Relaxed surfaces of RhPt2 (Immm)

Miller indices refer to the conventional cell with roughly a = 2.7 Å, b = 3.9 Å, c = 8.2 Å. A slab's termination, or an adsorbate's site, needn't be the most stable one. Unless it was free, the lattice is the bulk crystal's, which may come from another functional.

A (013) slab (8 Pt and 4 Rh atoms), relaxed in RPBE:
12
Lattice="2.7937 0 0 1.3968 7.2454 0 0 0 21.1935" pbc="T T F"
Pt 2.792 1.603 7.185
Pt 1.396 4.043 7.176
Rh 2.793 6.44 7.239
Pt 2.794 0.003 9.47
Rh 1.397 2.407 9.47
Pt 2.794 4.814 9.491
Pt 1.397 0.78 11.724
Pt 2.794 3.215 11.703
Rh 1.397 5.622 11.724
Rh 2.794 1.589 13.955
Pt 1.397 3.986 14.018
Pt 2.795 6.426 14.008

A (013) slab with O added as an adsorbate (1 O, 24 Pt and 12 Rh atoms), relaxed in RPBE with the first 18 atoms held:
37
Lattice="4.1905 7.2454 0 -4.1905 7.2454 0 0 0 21.1935" pbc="T T F"
Pt -0.001 1.603 5.935
Pt -1.397 4.043 5.926
Pt 1.396 4.043 5.926
Pt -1.398 8.848 5.935
Pt 1.396 8.848 5.935
Pt -0.001 11.288 5.926
Rh -2.794 6.44 5.989
Rh -0.001 6.44 5.989
Rh 2.793 6.44 5.989
Pt 0 0.003 8.22
Pt 0 4.814 8.241
Pt -1.397 7.249 8.22
Pt 1.397 7.249 8.22
Rh -2.794 9.652 8.22
Rh 0 9.652 8.22
Rh 2.794 9.652 8.22
Pt -1.397 12.06 8.241
Pt 1.397 12.06 8.241
Pt 1.396 10.464 10.448
Pt 0.005 3.218 10.465
Rh -1.393 5.631 10.47
Rh 1.396 5.615 10.506
Pt -2.794 8.042 10.479
Pt -0.015 8.049 10.5
Pt 2.808 8.049 10.5
Pt -1.403 10.464 10.465
Rh -0.004 12.876 10.47
Pt -2.795 6.409 12.743
Rh 1.397 8.863 12.717
Rh -0.035 1.576 12.802
Pt -1.415 4.018 12.757
Pt 1.396 4.103 12.848
Pt -0.004 6.46 12.767
Pt 2.797 6.459 12.766
Rh -1.364 8.822 12.802
Pt 0.017 11.263 12.757
O -2.795 9.592 13.947

A (013) slab with O added as an adsorbate (1 O, 24 Pt and 12 Rh atoms), relaxed in RPBE with the first 18 atoms held:
37
Lattice="4.1905 7.2454 0 -4.1905 7.2454 0 0 0 21.1935" pbc="T T F"
Pt -0.001 1.603 5.935
Pt -1.397 4.043 5.926
Pt 1.396 4.043 5.926
Pt -1.398 8.848 5.935
Pt 1.396 8.848 5.935
Pt -0.001 11.288 5.926
Rh -2.794 6.44 5.989
Rh -0.001 6.44 5.989
Rh 2.793 6.44 5.989
Pt 0 0.003 8.22
Pt 0 4.814 8.241
Pt -1.397 7.249 8.22
Pt 1.397 7.249 8.22
Rh -2.794 9.652 8.22
Rh 0 9.652 8.22
Rh 2.794 9.652 8.22
Pt -1.397 12.06 8.241
Pt 1.397 12.06 8.241
Pt 0.003 3.207 10.467
Rh -1.397 5.625 10.451
Rh 1.411 5.616 10.49
Pt -2.801 8.035 10.496
Pt 0.008 8.035 10.496
Pt 2.794 8.03 10.476
Pt -1.397 10.453 10.451
Pt 1.394 10.453 10.467
Rh -0.013 12.862 10.49
Pt -2.775 6.41 12.742
Pt -0.018 6.41 12.742
Rh -1.397 8.838 12.731
Rh 0.02 1.604 12.815
Pt -1.397 4.025 12.753
Pt 1.401 3.979 12.779
Pt 2.794 6.381 12.847
Rh 1.377 8.85 12.815
Pt -0.003 11.224 12.779
O 2.794 8.141 13.992

A (013) slab with OH added as an adsorbate (1 H, 1 O, 24 Pt and 12 Rh atoms), relaxed in RPBE with the first 18 atoms held:
38
Lattice="4.1905 7.2454 0 -4.1905 7.2454 0 0 0 21.1935" pbc="T T F"
Pt -0.001 1.603 5.935
Pt -1.397 4.043 5.926
Pt 1.396 4.043 5.926
Pt -1.398 8.848 5.935
Pt 1.396 8.848 5.935
Pt -0.001 11.288 5.926
Rh -2.794 6.44 5.989
Rh -0.001 6.44 5.989
Rh 2.793 6.44 5.989
Pt 0 0.003 8.22
Pt 0 4.814 8.241
Pt -1.397 7.249 8.22
Pt 1.397 7.249 8.22
Rh -2.794 9.652 8.22
Rh 0 9.652 8.22
Rh 2.794 9.652 8.22
Pt -1.397 12.06 8.241
Pt 1.397 12.06 8.241
Rh 1.397 5.642 10.442
Pt 0.001 3.208 10.459
Rh -1.388 5.618 10.462
Pt -2.793 8.03 10.478
Pt -0.019 8.05 10.523
Pt 2.813 8.05 10.523
Pt -1.397 10.454 10.459
Pt 1.397 10.457 10.452
Rh -0.008 12.863 10.462
Pt 1.397 4.062 12.702
Pt -2.793 6.342 12.698
Rh 1.397 8.835 12.723
Rh 0.018 1.546 12.806
Pt -1.394 3.965 12.766
Pt 0.003 6.417 12.754
Pt 2.792 6.417 12.754
Rh -1.414 8.792 12.806
Pt -0.002 11.211 12.766
O -2.793 8.822 14.407
H 1.397 2.47 14.807

A (013) slab with OH added as an adsorbate (1 H, 1 O, 24 Pt and 12 Rh atoms), relaxed in RPBE with the first 18 atoms held:
38
Lattice="4.1905 7.2454 0 -4.1905 7.2454 0 0 0 21.1935" pbc="T T F"
Pt -0.001 1.603 5.935
Pt -1.397 4.043 5.926
Pt 1.396 4.043 5.926
Pt -1.398 8.848 5.935
Pt 1.396 8.848 5.935
Pt -0.001 11.288 5.926
Rh -2.794 6.44 5.989
Rh -0.001 6.44 5.989
Rh 2.793 6.44 5.989
Pt 0 0.003 8.22
Pt 0 4.814 8.241
Pt -1.397 7.249 8.22
Pt 1.397 7.249 8.22
Rh -2.794 9.652 8.22
Rh 0 9.652 8.22
Rh 2.794 9.652 8.22
Pt -1.397 12.06 8.241
Pt 1.397 12.06 8.241
Rh 1.397 5.637 10.449
Pt 0 3.207 10.456
Rh -1.388 5.618 10.462
Pt -2.794 8.029 10.482
Pt -0.018 8.048 10.523
Pt 2.812 8.049 10.524
Pt -1.397 10.453 10.455
Pt 1.397 10.457 10.45
Rh -0.01 12.864 10.461
Pt 1.397 4.056 12.702
Pt -2.794 6.339 12.703
Rh 1.396 8.831 12.723
Rh 0.019 1.544 12.808
Pt -1.395 3.964 12.76
Pt 0.002 6.415 12.757
Pt 2.792 6.416 12.758
Rh -1.415 8.791 12.806
Pt -0.002 11.211 12.76
O -2.79 8.923 14.407
H -2.789 8.049 14.847

A (013) slab with OH added as an adsorbate (1 H, 1 O, 24 Pt and 12 Rh atoms), relaxed in RPBE with the first 18 atoms held:
38
Lattice="4.1905 7.2454 0 -4.1905 7.2454 0 0 0 21.1935" pbc="T T F"
Pt -0.001 1.603 5.935
Pt -1.397 4.043 5.926
Pt 1.396 4.043 5.926
Pt -1.398 8.848 5.935
Pt 1.396 8.848 5.935
Pt -0.001 11.288 5.926
Rh -2.794 6.44 5.989
Rh -0.001 6.44 5.989
Rh 2.793 6.44 5.989
Pt 0 0.003 8.22
Pt 0 4.814 8.241
Pt -1.397 7.249 8.22
Pt 1.397 7.249 8.22
Rh -2.794 9.652 8.22
Rh 0 9.652 8.22
Rh 2.794 9.652 8.22
Pt -1.397 12.06 8.241
Pt 1.397 12.06 8.241
Pt 0.001 3.207 10.445
Pt 1.396 10.452 10.445
Rh -1.397 5.62 10.467
Rh 1.397 5.62 10.46
Pt -2.777 8.036 10.514
Pt -0.016 8.036 10.512
Pt 2.794 8.024 10.467
Pt -1.397 10.451 10.469
Rh -0.001 12.866 10.461
Rh -0.03 1.581 12.695
Pt 1.397 3.986 12.745
Pt -2.802 6.39 12.734
Pt 0.007 6.392 12.734
Pt 2.793 6.414 12.748
Rh 1.425 8.826 12.693
Pt -0.002 11.232 12.746
Pt -1.397 3.974 12.756
Rh -1.4 8.798 12.876
O -1.396 8.784 14.825
H -1.411 9.713 15.126
